Relaxed structures from a DFT study of W substituting for Ni at the Σ3 (111)[1-10] symmetric tilt grain boundary in CsCl-type NiAl

They can include metastable forms and reference structures, such as a clean host or a free molecule. Learned potentials proposed many of the starting structures, and made any amorphous part.

A periodic cell (Al64Ni63W), relaxed in r2SCAN with the first 20 atoms held:
128
Lattice="8.0999 0 0 4.05 7.0148 0 0 0 27.1272" pbc="T T T"
Al 1.012 0.585 0
Al 5.062 0.585 0
Al 3.037 4.092 0
Al 7.087 4.092 0
Ni 5.062 2.923 1.181
Ni 9.112 2.923 1.181
Ni 7.087 6.43 1.181
Ni 11.137 6.43 1.181
Al 3.037 1.754 1.759
Al 7.087 1.754 1.759
Al 5.062 5.261 1.759
Al 9.112 5.261 1.759
Al 3.037 1.754 25.368
Al 7.087 1.754 25.368
Al 5.062 5.261 25.368
Al 9.112 5.261 25.368
Ni 5.062 2.923 25.946
Ni 9.112 2.923 25.946
Ni 7.087 6.43 25.946
Ni 11.137 6.43 25.946
Ni 1.012 0.585 2.578
Ni 5.063 0.582 2.581
Ni 3.035 4.094 2.581
Ni 7.091 4.094 2.581
Al 5.064 2.924 3.521
Al 9.114 2.918 3.518
Al 7.084 6.435 3.518
Al 11.144 6.435 3.518
Ni 3.037 1.754 4.285
Ni 7.093 1.753 4.283
Ni 5.065 5.267 4.283
Ni 9.115 5.263 4.262
Al 1.015 0.587 5.121
Al 5.065 0.59 5.097
Al 3.043 4.093 5.098
Al 7.088 4.093 5.097
Ni 5.066 2.925 5.975
Ni 9.116 2.928 5.957
Ni 7.093 6.431 5.957
Ni 11.138 6.431 5.957
Al 3.034 1.752 6.769
Al 7.098 1.752 6.768
Al 5.066 5.271 6.769
Al 9.115 5.263 6.75
Ni 5.066 0.565 7.548
Ni 3.022 4.106 7.548
Ni 7.109 4.104 7.548
Ni 1.016 0.587 7.647
Al 5.066 2.925 8.391
Al 9.116 2.923 8.435
Al 7.089 6.434 8.435
Al 11.144 6.434 8.435
Ni 9.117 5.264 9.242
Ni 3.037 1.754 9.261
Ni 7.098 1.753 9.261
Ni 5.067 5.27 9.261
Al 5.068 0.532 10.008
Al 2.994 4.124 10.008
Al 7.142 4.124 10.009
Al 1.018 0.588 10.066
W 5.068 2.927 11.004
Ni 9.12 2.924 10.986
Ni 7.092 6.437 10.986
Ni 11.15 6.437 10.986
Al 9.121 5.266 11.812
Al 2.981 1.721 11.867
Al 7.16 1.723 11.867
Al 5.072 5.34 11.867
Ni 1.021 0.59 12.424
Ni 5.072 0.578 12.391
Ni 3.037 4.104 12.391
Ni 7.108 4.104 12.392
Al 9.122 2.964 13.596
Al 7.127 6.418 13.596
Al 11.116 6.418 13.596
Al 5.072 2.929 13.651
Ni 1.025 0.592 14.766
Ni 5.074 0.585 14.766
Ni 3.043 4.102 14.766
Ni 7.103 4.101 14.767
Al 3.04 1.756 15.361
Al 7.106 1.755 15.357
Al 5.072 5.277 15.357
Al 9.122 5.267 15.362
Ni 5.074 2.93 16.162
Ni 9.123 2.934 16.18
Ni 7.101 6.434 16.18
Ni 11.143 6.434 16.179
Al 1.02 0.59 17.109
Al 5.07 0.593 17.109
Al 3.048 4.095 17.109
Al 7.094 4.096 17.11
Ni 3.045 1.759 17.879
Ni 7.094 1.759 17.876
Ni 5.069 5.265 17.876
Ni 9.12 5.266 17.876
Al 5.069 2.927 18.697
Al 9.119 2.925 18.698
Al 7.092 6.435 18.698
Al 11.145 6.435 18.697
Ni 1.017 0.588 19.56
Ni 5.067 0.586 19.556
Ni 3.041 4.096 19.556
Ni 7.095 4.097 19.556
Al 3.044 1.758 20.361
Al 7.092 1.758 20.36
Al 5.068 5.263 20.36
Al 9.118 5.265 20.363
Ni 5.068 2.927 21.167
Ni 9.117 2.926 21.164
Ni 7.092 6.434 21.164
Ni 11.143 6.434 21.164
Al 1.017 0.588 22.024
Al 5.067 0.587 22.024
Al 3.042 4.096 22.024
Al 7.092 4.095 22.025
Ni 3.041 1.756 22.846
Ni 7.092 1.756 22.846
Ni 5.066 5.264 22.846
Ni 9.117 5.264 22.848
Al 5.065 2.925 23.61
Al 9.115 2.925 23.609
Al 7.09 6.432 23.609
Al 11.14 6.432 23.609
Ni 1.013 0.585 24.55
Ni 5.063 0.586 24.55
Ni 3.038 4.092 24.55
Ni 7.088 4.092 24.55

A periodic cell (Al64Ni63W), relaxed in r2SCAN with the first 20 atoms held:
128
Lattice="8.0999 0 0 4.05 7.0148 0 0 0 27.1272" pbc="T T T"
Al 1.012 0.585 0
Al 5.062 0.585 0
Al 3.037 4.092 0
Al 7.087 4.092 0
Ni 5.062 2.923 1.181
Ni 9.112 2.923 1.181
Ni 7.087 6.43 1.181
Ni 11.137 6.43 1.181
Al 3.037 1.754 1.759
Al 7.087 1.754 1.759
Al 5.062 5.261 1.759
Al 9.112 5.261 1.759
Al 3.037 1.754 25.368
Al 7.087 1.754 25.368
Al 5.062 5.261 25.368
Al 9.112 5.261 25.368
Ni 5.062 2.923 25.946
Ni 9.112 2.923 25.946
Ni 7.087 6.43 25.946
Ni 11.137 6.43 25.946
Ni 1.012 0.585 2.581
Ni 5.063 0.585 2.574
Ni 3.038 4.093 2.574
Ni 7.088 4.093 2.573
Al 5.065 2.925 3.515
Al 9.115 2.926 3.518
Al 7.091 6.432 3.518
Al 11.139 6.431 3.519
Ni 3.044 1.758 4.275
Ni 7.089 1.758 4.275
Ni 5.066 5.261 4.275
Ni 9.116 5.263 4.283
Al 1.017 0.588 5.103
Al 5.067 0.585 5.1
Al 3.04 4.096 5.1
Al 7.093 4.096 5.1
Ni 5.068 2.926 5.952
Ni 9.117 2.93 5.965
Ni 7.095 6.431 5.965
Ni 11.139 6.432 5.966
Al 3.042 1.757 6.753
Al 7.093 1.756 6.753
Al 5.067 5.265 6.753
Al 9.118 5.265 6.769
Ni 1.018 0.588 7.571
Ni 5.068 0.587 7.571
Ni 3.042 4.096 7.571
Ni 7.093 4.095 7.57
Al 5.069 2.927 8.42
Al 9.119 2.93 8.431
Al 7.097 6.433 8.431
Al 11.141 6.433 8.432
Ni 3.055 1.764 9.215
Ni 7.084 1.765 9.216
Ni 5.071 5.253 9.216
Ni 9.12 5.266 9.281
Al 1.019 0.589 10.004
Al 5.071 0.593 10.021
Al 3.048 4.096 10.021
Al 7.094 4.096 10.021
Ni 5.075 2.93 10.969
Ni 9.123 2.939 10.951
Ni 7.106 6.432 10.951
Ni 11.139 6.432 10.953
Al 3.106 1.794 11.729
Al 7.043 1.791 11.732
Al 5.072 5.205 11.732
Al 9.122 5.267 11.753
Ni 5.072 0.588 12.387
Ni 3.045 4.1 12.387
Ni 7.1 4.1 12.387
W 1.027 0.593 12.596
Al 5.073 2.929 13.568
Al 9.122 3.092 13.6
Al 7.238 6.354 13.6
Al 11.008 6.356 13.599
Ni 5.074 0.575 14.778
Ni 3.034 4.108 14.778
Ni 7.114 4.108 14.778
Ni 1.023 0.592 14.871
Al 3.054 1.764 15.266
Al 7.093 1.764 15.268
Al 5.074 5.261 15.268
Al 9.123 5.268 15.457
Ni 5.073 2.929 16.145
Ni 9.123 2.893 16.193
Ni 7.067 6.455 16.193
Ni 11.178 6.454 16.191
Al 5.07 0.574 17.11
Al 3.031 4.105 17.11
Al 7.108 4.104 17.109
Al 1.019 0.589 17.204
Ni 3.05 1.762 17.823
Ni 7.088 1.762 17.824
Ni 5.069 5.259 17.824
Ni 9.118 5.265 17.974
Al 5.069 2.927 18.68
Al 9.118 2.916 18.71
Al 7.084 6.44 18.71
Al 11.152 6.439 18.709
Ni 7.092 4.095 19.55
Ni 1.015 0.587 19.614
Ni 5.066 0.587 19.55
Ni 3.041 4.094 19.55
Al 3.046 1.759 20.352
Al 7.088 1.759 20.352
Al 5.067 5.26 20.352
Al 9.117 5.264 20.392
Ni 5.067 2.926 21.141
Ni 9.117 2.918 21.174
Ni 7.086 6.437 21.174
Ni 11.149 6.437 21.174
Al 1.016 0.587 22.044
Al 5.066 0.592 22.023
Al 3.045 4.092 22.023
Al 7.087 4.092 22.023
Ni 7.091 1.757 22.85
Ni 5.066 5.263 22.85
Ni 9.116 5.264 22.846
Ni 3.041 1.756 22.851
Al 5.065 2.925 23.604
Al 9.115 2.927 23.612
Al 7.092 6.431 23.612
Al 11.138 6.431 23.612
Ni 1.013 0.585 24.556
Ni 5.062 0.587 24.552
Ni 3.039 4.091 24.551
Ni 7.086 4.092 24.551

A slab (Al64Ni63W), relaxed in r2SCAN with the first 20 atoms held:
128
Lattice="8.0999 0 0 4.05 7.0148 0 0 0 38.69" pbc="T T F"
Al 3.035 1.76 18.097
Al 7.085 1.76 18.097
Al 5.06 5.267 18.097
Al 9.11 5.267 18.097
Ni 5.06 2.929 18.69
Ni 9.11 2.929 18.69
Ni 7.085 6.436 18.69
Ni 11.135 6.436 18.69
Al 1.01 0.59 19.867
Al 5.06 0.59 19.867
Al 3.035 4.098 19.867
Al 7.085 4.098 19.867
Ni 5.06 2.929 21.057
Ni 9.11 2.929 21.057
Ni 7.085 6.436 21.057
Ni 11.135 6.436 21.057
Al 3.035 1.76 21.625
Al 7.085 1.76 21.625
Al 5.06 5.267 21.625
Al 9.11 5.267 21.625
Al 5.061 2.925 6.524
Al 9.111 2.925 6.523
Al 7.086 6.433 6.524
Al 11.136 6.433 6.524
Ni 1.011 0.584 7.367
Ni 5.061 0.584 7.367
Ni 3.036 4.091 7.367
Ni 7.086 4.091 7.367
Al 3.036 1.753 8.041
Al 7.086 1.754 8.041
Al 5.061 5.261 8.041
Al 9.111 5.261 8.041
Ni 5.061 2.922 8.956
Ni 9.111 2.922 8.956
Ni 7.086 6.429 8.956
Ni 11.136 6.429 8.956
Al 1.011 0.585 9.782
Al 5.061 0.585 9.782
Al 3.036 4.093 9.782
Al 7.086 4.093 9.782
Ni 3.036 1.756 10.591
Ni 7.086 1.756 10.591
Ni 5.061 5.263 10.591
Ni 9.111 5.263 10.591
Al 5.061 2.924 11.423
Al 9.111 2.924 11.423
Al 7.086 6.432 11.423
Al 11.136 6.432 11.423
Ni 1.011 0.589 12.27
Ni 5.061 0.589 12.27
Ni 3.036 4.097 12.27
Ni 7.086 4.097 12.27
Al 3.036 1.757 13.083
Al 7.086 1.757 13.083
Al 5.061 5.264 13.083
Al 9.111 5.264 13.084
Ni 5.06 2.925 13.886
Ni 9.11 2.925 13.887
Ni 7.085 6.433 13.886
Ni 11.135 6.432 13.886
Al 1.01 0.588 14.75
Al 5.06 0.588 14.751
Al 3.035 4.096 14.75
Al 7.085 4.096 14.75
Ni 3.035 1.757 15.569
Ni 7.085 1.757 15.569
Ni 5.06 5.265 15.568
Ni 9.11 5.264 15.57
Al 5.06 2.927 16.342
Al 9.11 2.926 16.342
Al 7.085 6.435 16.342
Al 11.136 6.435 16.342
Ni 1.01 0.59 17.283
Ni 5.06 0.59 17.283
Ni 3.035 4.098 17.283
Ni 7.085 4.098 17.283
Ni 1.01 0.59 22.46
Ni 5.06 0.588 22.46
Ni 3.033 4.098 22.461
Ni 7.087 4.098 22.461
Al 5.06 2.927 23.407
Al 9.11 2.921 23.395
Al 7.079 6.438 23.395
Al 11.141 6.439 23.395
Ni 9.11 5.265 24.121
Ni 3.029 1.755 24.168
Ni 7.091 1.755 24.168
Ni 5.06 5.272 24.168
Al 1.01 0.589 25.015
Al 5.06 0.594 24.978
Al 3.039 4.095 24.979
Al 7.081 4.095 24.979
Ni 9.11 2.923 25.836
Ni 7.081 6.438 25.836
Ni 11.139 6.438 25.836
Ni 5.06 2.929 25.88
Al 9.11 5.266 26.607
Al 3.031 1.757 26.675
Al 7.089 1.757 26.675
Al 5.06 5.272 26.675
Ni 5.06 0.568 27.427
Ni 3.015 4.109 27.426
Ni 7.105 4.109 27.426
Ni 1.01 0.59 27.55
Al 5.06 2.929 28.348
Al 9.11 2.914 28.324
Al 7.073 6.442 28.324
Al 11.147 6.442 28.324
Ni 9.11 5.265 29.059
Ni 3.018 1.748 29.211
Ni 7.102 1.748 29.211
Ni 5.06 5.287 29.212
Al 5.06 0.541 29.848
Al 2.993 4.121 29.848
Al 7.126 4.121 29.848
Al 1.01 0.59 30.015
Ni 9.11 2.939 30.866
Ni 7.094 6.429 30.865
Ni 11.125 6.429 30.865
W 5.06 2.927 31.078
Al 9.11 5.266 31.611
Al 2.918 1.691 31.849
Al 7.201 1.691 31.849
Al 5.06 5.399 31.848
Ni 5.06 0.626 32.121
Ni 3.067 4.077 32.121
Ni 7.053 4.077 32.121
Ni 1.01 0.588 32.344

A slab (Al64Ni63W), relaxed in r2SCAN with the first 20 atoms held:
128
Lattice="8.0999 0 0 4.05 7.0148 0 0 0 38.69" pbc="T T F"
Al 3.035 1.76 18.097
Al 7.085 1.76 18.097
Al 5.06 5.267 18.097
Al 9.11 5.267 18.097
Ni 5.06 2.929 18.69
Ni 9.11 2.929 18.69
Ni 7.085 6.436 18.69
Ni 11.135 6.436 18.69
Al 1.01 0.59 19.867
Al 5.06 0.59 19.867
Al 3.035 4.098 19.867
Al 7.085 4.098 19.867
Ni 5.06 2.929 21.057
Ni 9.11 2.929 21.057
Ni 7.085 6.436 21.057
Ni 11.135 6.436 21.057
Al 3.035 1.76 21.625
Al 7.085 1.76 21.625
Al 5.06 5.267 21.625
Al 9.11 5.267 21.625
Al 9.109 2.921 6.4
Al 5.06 2.996 6.445
Al 7.021 6.391 6.448
Al 11.2 6.391 6.448
Ni 1.01 0.568 7.316
Ni 5.06 0.581 7.275
Ni 3.048 4.096 7.314
Ni 7.072 4.096 7.314
Al 3.083 1.725 7.939
Al 7.038 1.725 7.94
Al 9.11 5.311 7.939
Al 5.06 5.26 7.998
Ni 5.06 2.909 8.916
W 9.111 2.92 8.934
Ni 7.099 6.436 8.918
Ni 11.121 6.436 8.918
Al 5.06 0.587 9.733
Al 1.01 0.504 9.778
Al 3.105 4.133 9.778
Al 7.016 4.133 9.778
Ni 3.048 1.75 10.568
Ni 7.073 1.75 10.568
Ni 5.061 5.262 10.622
Ni 9.11 5.279 10.564
Al 5.06 2.921 11.418
Al 7.089 6.435 11.417
Al 11.131 6.435 11.418
Al 9.11 2.927 11.481
Ni 5.06 0.588 12.195
Ni 1.01 0.568 12.285
Ni 3.054 4.105 12.287
Ni 7.066 4.105 12.286
Al 3.042 1.753 13.076
Al 7.078 1.753 13.076
Al 5.06 5.265 13.102
Al 9.11 5.273 13.075
Ni 5.06 2.926 13.893
Ni 9.11 2.927 13.883
Ni 7.085 6.434 13.891
Ni 11.134 6.433 13.892
Al 5.06 0.588 14.733
Al 1.01 0.591 14.753
Al 3.032 4.094 14.753
Al 7.087 4.095 14.753
Ni 3.039 1.756 15.566
Ni 7.081 1.756 15.566
Ni 5.06 5.265 15.585
Ni 9.11 5.269 15.565
Al 5.06 2.922 16.342
Al 9.11 2.927 16.341
Al 7.089 6.437 16.342
Al 11.131 6.437 16.342
Ni 1.01 0.586 17.279
Ni 5.06 0.591 17.279
Ni 3.038 4.099 17.28
Ni 7.082 4.099 17.279
Ni 1.01 0.59 22.46
Ni 5.06 0.59 22.46
Ni 3.035 4.097 22.461
Ni 7.085 4.097 22.461
Al 5.06 2.926 23.397
Al 9.11 2.926 23.397
Al 7.085 6.434 23.397
Al 11.135 6.434 23.397
Ni 3.035 1.756 24.156
Ni 7.085 1.756 24.156
Ni 5.06 5.264 24.155
Ni 9.11 5.264 24.157
Al 1.01 0.587 24.991
Al 5.06 0.587 24.991
Al 3.035 4.094 24.991
Al 7.085 4.094 24.991
Ni 5.06 2.926 25.844
Ni 9.11 2.925 25.845
Ni 7.085 6.433 25.845
Ni 11.135 6.433 25.845
Al 3.035 1.755 26.653
Al 7.085 1.755 26.653
Al 5.06 5.263 26.653
Al 9.11 5.263 26.653
Ni 1.01 0.585 27.467
Ni 5.06 0.586 27.467
Ni 3.035 4.093 27.467
Ni 7.085 4.093 27.467
Al 5.06 2.925 28.33
Al 9.11 2.925 28.331
Al 7.085 6.432 28.33
Al 11.135 6.432 28.33
Ni 3.035 1.755 29.136
Ni 7.085 1.755 29.136
Ni 5.06 5.262 29.136
Ni 9.11 5.262 29.136
Al 1.01 0.586 29.916
Al 5.06 0.586 29.916
Al 3.035 4.093 29.916
Al 7.085 4.093 29.916
Ni 5.06 2.923 30.857
Ni 9.11 2.923 30.857
Ni 7.085 6.431 30.858
Ni 11.135 6.431 30.858
Al 3.035 1.754 31.673
Al 7.085 1.754 31.673
Al 5.06 5.261 31.673
Al 9.11 5.261 31.673
Ni 1.01 0.585 32.183
Ni 5.06 0.585 32.183
Ni 3.036 4.092 32.183
Ni 7.086 4.092 32.183

A slab (Al64Ni63W), relaxed in r2SCAN with the first 20 atoms held:
128
Lattice="8.0999 0 0 4.05 7.0148 0 0 0 38.69" pbc="T T F"
Al 3.035 1.76 18.097
Al 7.085 1.76 18.097
Al 5.06 5.267 18.097
Al 9.11 5.267 18.097
Ni 5.06 2.929 18.69
Ni 9.11 2.929 18.69
Ni 7.085 6.436 18.69
Ni 11.135 6.436 18.69
Al 1.01 0.59 19.867
Al 5.06 0.59 19.867
Al 3.035 4.098 19.867
Al 7.085 4.098 19.867
Ni 5.06 2.929 21.057
Ni 9.11 2.929 21.057
Ni 7.085 6.436 21.057
Ni 11.135 6.436 21.057
Al 3.035 1.76 21.625
Al 7.085 1.76 21.625
Al 5.06 5.267 21.625
Al 9.11 5.267 21.625
Al 9.106 3.098 6.424
Al 7.237 6.338 6.425
Al 10.979 6.339 6.425
Al 5.058 2.918 6.526
W 1.009 0.582 7.045
Ni 5.058 0.596 7.386
Ni 3.045 4.078 7.387
Ni 7.069 4.079 7.388
Al 3.048 1.758 8.07
Al 7.068 1.758 8.069
Al 5.057 5.24 8.064
Al 9.108 5.259 8.087
Ni 9.108 2.927 8.944
Ni 7.087 6.423 8.945
Ni 11.128 6.423 8.946
Ni 5.058 2.919 8.953
Al 1.008 0.585 9.726
Al 5.058 0.584 9.795
Al 3.034 4.091 9.796
Al 7.082 4.091 9.796
Ni 3.042 1.758 10.606
Ni 7.075 1.758 10.605
Ni 5.058 5.253 10.603
Ni 9.108 5.26 10.559
Al 5.058 2.924 11.437
Al 9.108 2.921 11.415
Al 7.081 6.432 11.416
Al 11.136 6.432 11.416
Ni 1.009 0.588 12.241
Ni 5.058 0.589 12.271
Ni 3.035 4.093 12.273
Ni 7.082 4.093 12.273
Al 3.031 1.754 13.087
Al 7.086 1.754 13.086
Al 5.058 5.266 13.087
Al 9.108 5.263 13.075
Ni 5.058 2.925 13.9
Ni 9.108 2.926 13.883
Ni 7.085 6.431 13.885
Ni 11.131 6.431 13.885
Al 1.009 0.587 14.737
Al 5.059 0.586 14.749
Al 3.033 4.095 14.749
Al 7.085 4.095 14.749
Ni 3.034 1.756 15.571
Ni 7.083 1.756 15.571
Ni 5.059 5.263 15.571
Ni 9.109 5.264 15.566
Al 5.059 2.926 16.344
Al 9.109 2.927 16.34
Al 7.085 6.434 16.341
Al 11.134 6.434 16.341
Ni 1.01 0.591 17.277
Ni 5.06 0.59 17.283
Ni 3.035 4.097 17.281
Ni 7.085 4.097 17.281
Ni 1.01 0.59 22.46
Ni 5.06 0.59 22.46
Ni 3.035 4.097 22.46
Ni 7.085 4.097 22.46
Al 5.06 2.926 23.397
Al 9.11 2.926 23.397
Al 7.085 6.434 23.397
Al 11.135 6.434 23.397
Ni 3.035 1.756 24.157
Ni 7.085 1.756 24.157
Ni 5.06 5.263 24.157
Ni 9.11 5.264 24.156
Al 1.01 0.587 24.99
Al 5.06 0.587 24.991
Al 3.035 4.094 24.991
Al 7.085 4.094 24.991
Ni 5.06 2.925 25.845
Ni 9.11 2.925 25.845
Ni 7.085 6.433 25.845
Ni 11.135 6.433 25.845
Al 3.035 1.755 26.653
Al 7.085 1.755 26.653
Al 5.06 5.262 26.653
Al 9.11 5.262 26.653
Ni 1.01 0.586 27.467
Ni 5.06 0.585 27.467
Ni 3.035 4.093 27.467
Ni 7.085 4.093 27.467
Al 5.06 2.925 28.331
Al 9.11 2.925 28.331
Al 7.085 6.432 28.331
Al 11.135 6.432 28.331
Ni 3.035 1.755 29.136
Ni 7.085 1.755 29.136
Ni 5.06 5.262 29.136
Ni 9.11 5.262 29.137
Al 1.01 0.586 29.916
Al 5.06 0.586 29.916
Al 3.035 4.093 29.916
Al 7.085 4.093 29.916
Ni 5.06 2.923 30.858
Ni 9.11 2.923 30.858
Ni 7.085 6.431 30.858
Ni 11.135 6.43 30.858
Al 3.035 1.754 31.673
Al 7.085 1.754 31.673
Al 5.06 5.261 31.673
Al 9.11 5.261 31.673
Ni 1.01 0.585 32.183
Ni 5.06 0.585 32.184
Ni 3.035 4.092 32.183
Ni 7.085 4.092 32.183

A slab (Al64Ni63W, net moment 1.7 μB), relaxed in r2SCAN with the first 20 atoms held:
128
Lattice="8.0999 0 0 4.05 7.0148 0 0 0 38.69" pbc="T T F"
Al 3.035 1.76 18.097
Al 7.085 1.76 18.097
Al 5.06 5.267 18.097
Al 9.11 5.267 18.097
Ni 5.06 2.929 18.69
Ni 9.11 2.929 18.69
Ni 7.085 6.436 18.69
Ni 11.135 6.436 18.69
Al 1.01 0.59 19.867
Al 5.06 0.59 19.867
Al 3.035 4.098 19.867
Al 7.085 4.098 19.867
Ni 5.06 2.929 21.057
Ni 9.11 2.929 21.057
Ni 7.085 6.436 21.057
Ni 11.135 6.436 21.057
Al 3.035 1.76 21.625
Al 7.085 1.76 21.625
Al 5.06 5.267 21.625
Al 9.11 5.267 21.625
Al 5.061 2.925 6.524
Al 9.111 2.925 6.524
Al 7.085 6.432 6.524
Al 11.136 6.432 6.524
Ni 1.01 0.583 7.367
Ni 5.061 0.583 7.367
Ni 3.035 4.091 7.367
Ni 7.086 4.091 7.367
Al 3.036 1.753 8.041
Al 7.086 1.753 8.041
Al 5.061 5.261 8.041
Al 9.111 5.261 8.041
Ni 5.061 2.922 8.956
Ni 9.111 2.922 8.956
Ni 7.085 6.429 8.956
Ni 11.135 6.429 8.956
Al 1.01 0.585 9.782
Al 5.06 0.585 9.782
Al 3.035 4.092 9.782
Al 7.086 4.092 9.782
Ni 3.035 1.755 10.591
Ni 7.085 1.755 10.591
Ni 5.06 5.263 10.591
Ni 9.11 5.263 10.591
Al 5.06 2.924 11.423
Al 9.11 2.924 11.423
Al 7.085 6.431 11.423
Al 11.135 6.431 11.423
Ni 1.01 0.589 12.27
Ni 5.06 0.589 12.27
Ni 3.035 4.096 12.27
Ni 7.085 4.096 12.27
Al 3.035 1.757 13.083
Al 7.085 1.757 13.083
Al 5.06 5.264 13.083
Al 9.11 5.264 13.084
Ni 5.06 2.925 13.886
Ni 9.11 2.925 13.887
Ni 7.085 6.432 13.886
Ni 11.135 6.432 13.886
Al 1.01 0.588 14.75
Al 5.06 0.588 14.751
Al 3.035 4.096 14.75
Al 7.085 4.096 14.75
Ni 3.035 1.757 15.568
Ni 7.085 1.757 15.568
Ni 5.06 5.265 15.568
Ni 9.11 5.265 15.57
Al 5.06 2.927 16.341
Al 9.11 2.926 16.342
Al 7.085 6.435 16.342
Al 11.136 6.435 16.342
Ni 1.01 0.59 17.283
Ni 5.06 0.59 17.282
Ni 3.035 4.098 17.282
Ni 7.085 4.098 17.283
Ni 1.01 0.59 22.46
Ni 5.06 0.588 22.461
Ni 3.033 4.098 22.461
Ni 7.087 4.098 22.461
Al 5.06 2.927 23.406
Al 9.11 2.921 23.395
Al 7.079 6.438 23.395
Al 11.141 6.438 23.395
Ni 9.11 5.265 24.124
Ni 3.03 1.755 24.166
Ni 7.09 1.755 24.166
Ni 5.06 5.271 24.167
Al 1.01 0.589 25.014
Al 5.06 0.594 24.979
Al 3.039 4.094 24.98
Al 7.081 4.094 24.98
Ni 9.11 2.924 25.836
Ni 7.082 6.437 25.836
Ni 11.138 6.437 25.836
Ni 5.06 2.928 25.877
Al 9.11 5.266 26.611
Al 3.031 1.756 26.672
Al 7.089 1.756 26.672
Al 5.06 5.271 26.673
Ni 5.06 0.569 27.429
Ni 3.017 4.107 27.429
Ni 7.103 4.107 27.429
Ni 1.01 0.589 27.546
Al 5.06 2.928 28.343
Al 9.11 2.914 28.325
Al 7.074 6.441 28.325
Al 11.146 6.441 28.324
Ni 9.11 5.265 29.065
Ni 3.022 1.749 29.206
Ni 7.098 1.749 29.205
Ni 5.06 5.281 29.206
Al 5.06 0.537 29.855
Al 2.991 4.121 29.855
Al 7.129 4.121 29.855
Al 1.01 0.589 30.005
Ni 9.11 2.936 30.866
Ni 7.093 6.428 30.865
Ni 11.127 6.428 30.865
W 5.06 2.926 31.064
Al 9.11 5.264 31.614
Al 2.923 1.692 31.84
Al 7.197 1.692 31.84
Al 5.06 5.393 31.839
Ni 5.06 0.623 32.133
Ni 3.066 4.077 32.133
Ni 7.054 4.077 32.133
Ni 1.01 0.587 32.331
